Relaxed surfaces of Tl6SSe2 (P31m)

Miller indices refer to the conventional cell with roughly a = 7.2 Å, c = 5.8 Å. A slab's termination, or an adsorbate's site, needn't be the most stable one. Unless it was free, the lattice is the bulk crystal's, which may come from another functional.

A (0001) slab (3 S, 6 Se and 18 Tl atoms), relaxed in r2SCAN+rVV10 with the first 9 atoms held:
27
Lattice="7.2718 0 0 -3.6359 6.2976 0 0 0 29.6915" pbc="T T F"
Tl 5.224 0 13.169
Tl 1.024 1.774 13.169
Tl -2.612 4.524 13.169
Se 3.636 2.099 14.544
Se 0 4.198 14.544
S 0 0 15.417
Tl 2.658 0 16.523
Tl -1.329 2.302 16.523
Tl 2.307 3.995 16.523
Tl 5.209 0 7.167
Tl 1.031 1.786 7.167
Tl -2.605 4.511 7.167
Se 3.636 2.099 8.595
Se 0 4.198 8.595
S 0 0 9.355
Tl 2.644 0 10.551
Tl -1.322 2.29 10.551
Tl 2.314 4.008 10.551
Tl 5.204 0 19.143
Tl 1.034 1.791 19.143
Tl -2.602 4.507 19.143
Se 3.636 2.099 20.552
Se 0 4.198 20.552
S 0 0 21.332
Tl 2.622 0 22.528
Tl -1.311 2.271 22.528
Tl 2.325 4.027 22.528

A (10-10) slab (4 S, 8 Se and 24 Tl atoms), relaxed in r2SCAN+rVV10:
36
Lattice="5.9685 0 0 0 14.5436 0 0 0 26.9952" pbc="T T F"
Tl 3.323 4.894 7.185
Tl 0.101 9.351 7.268
S 1.998 7.305 7.455
Tl 0.004 6.088 9.018
Tl 5.909 13.326 9.016
Se 1.549 3.531 9.226
Se 1.534 10.92 9.32
Tl 3.404 8.533 9.488
Tl 3.498 1.465 9.675
Tl 3.343 4.994 11.24
Tl 3.443 12.226 11.185
Se 1.443 14.535 11.284
Se 1.383 7.275 11.407
Tl 0.096 2.637 11.647
Tl 0.063 9.907 11.679
Tl 3.4 0.921 13.498
S 2.192 3.501 13.498
Tl 0.006 5.706 13.498
Tl 3.379 8.269 13.498
S 2.342 10.969 13.498
Tl 0.12 12.968 13.498
Tl 0.096 2.637 15.348
Tl 0.063 9.907 15.317
Se 1.383 7.275 15.588
Se 1.443 14.535 15.711
Tl 3.343 4.994 15.755
Tl 3.443 12.226 15.81
Tl 3.498 1.465 17.32
Tl 3.404 8.533 17.507
Se 1.534 10.92 17.675
Se 1.549 3.531 17.77
Tl 0.004 6.088 17.977
Tl 5.909 13.326 17.979
S 1.998 7.305 19.54
Tl 0.101 9.351 19.727
Tl 3.323 4.894 19.81

A (2-1-12) slab (5 S, 10 Se and 30 Tl atoms), relaxed in r2SCAN+rVV10 with the first 14 atoms held:
45
Lattice="9.4076 0 0 0 12.5952 0 0 0 24.9502" pbc="T T F"
Tl 3.181 2.302 10.607
Tl 3.181 10.293 10.607
Tl 2.909 6.298 10.83
Tl 5.831 4.524 11.814
Tl 5.831 8.071 11.814
Tl 5.395 0 12.171
Se 7.496 2.099 12.227
Se 7.496 10.496 12.227
Tl 0.371 3.995 12.913
S 8.049 6.298 12.902
Tl 0.371 8.6 12.913
Tl 0.099 0 13.137
Tl 3.021 1.774 14.12
Tl 3.021 10.822 14.12
Tl 2.065 4.452 7.199
Tl 2.065 8.144 7.199
Tl 1.737 0 7.551
Se 3.856 2.101 7.689
Se 3.856 10.494 7.689
S 4.125 6.298 8.227
Tl 5.92 4.147 8.312
Tl 5.92 8.449 8.312
Tl 5.589 0 8.745
Tl 8.668 1.79 9.476
Tl 8.668 10.805 9.476
Tl 8.224 6.298 9.904
Se 0.907 4.205 10.014
Se 0.907 8.39 10.014
S 1.382 0 10.593
Tl 2.644 6.298 14.299
Se 4.734 4.182 14.444
Se 4.734 8.413 14.444
S 5.278 0 15.082
Tl 6.982 2.285 15.213
Tl 6.982 10.31 15.213
Tl 6.685 6.298 15.459
Tl 0.339 4.438 16.427
Tl 0.339 8.157 16.427
Tl 9.341 0 16.747
Se 1.972 2.103 16.874
Se 1.972 10.492 16.874
S 2.403 6.298 17.196
Tl 4.191 4.094 17.485
Tl 4.191 8.501 17.485
Tl 4.022 0 17.718

A (11-22) slab (5 S, 10 Se and 30 Tl atoms), relaxed in r2SCAN+rVV10 with the first 21 atoms held:
45
Lattice="9.4076 0 0 0 12.5952 0 0 0 28.0707" pbc="T T F"
Se 0.899 4.198 11.578
Se 0.899 8.397 11.578
Tl 7.85 0 11.814
Tl 7.414 4.524 12.171
Tl 7.414 8.071 12.171
S 1.452 0 12.252
Tl 1.398 6.298 13.727
Se 7.496 2.099 13.885
Se 7.496 10.496 13.885
Tl 1.126 2.302 13.95
Tl 1.126 10.293 13.95
Tl 5.04 6.298 14.12
Tl 4.604 1.774 14.478
Tl 4.604 10.822 14.478
S 8.049 6.298 14.559
Tl 7.996 0 16.034
Se 4.685 4.198 16.191
Se 4.685 8.397 16.191
Tl 7.724 3.995 16.257
Tl 7.724 8.6 16.257
S 5.239 0 16.866
Tl 5.97 0 8.547
Tl 6.011 4.421 8.961
Tl 6.011 8.175 8.961
Tl 1.474 6.298 9.421
Se 4.234 2.177 9.555
Se 4.234 10.418 9.555
Tl 1.221 1.779 9.814
Tl 1.221 10.816 9.814
S 4.271 6.298 10.171
Tl 4.292 0 11.695
Tl 3.855 3.998 11.938
Tl 3.855 8.597 11.938
Tl 2.247 0 16.371
Tl 1.755 4.443 16.518
Tl 1.755 8.152 16.518
Se 1.701 2.094 18.44
Se 1.701 10.501 18.44
Tl 4.73 6.298 18.455
Tl 4.76 2.275 18.608
Tl 4.76 10.32 18.608
S 1.832 6.298 18.808
Tl 9.221 0 19.263
Tl 0.116 4.233 19.69
Tl 0.116 8.362 19.69
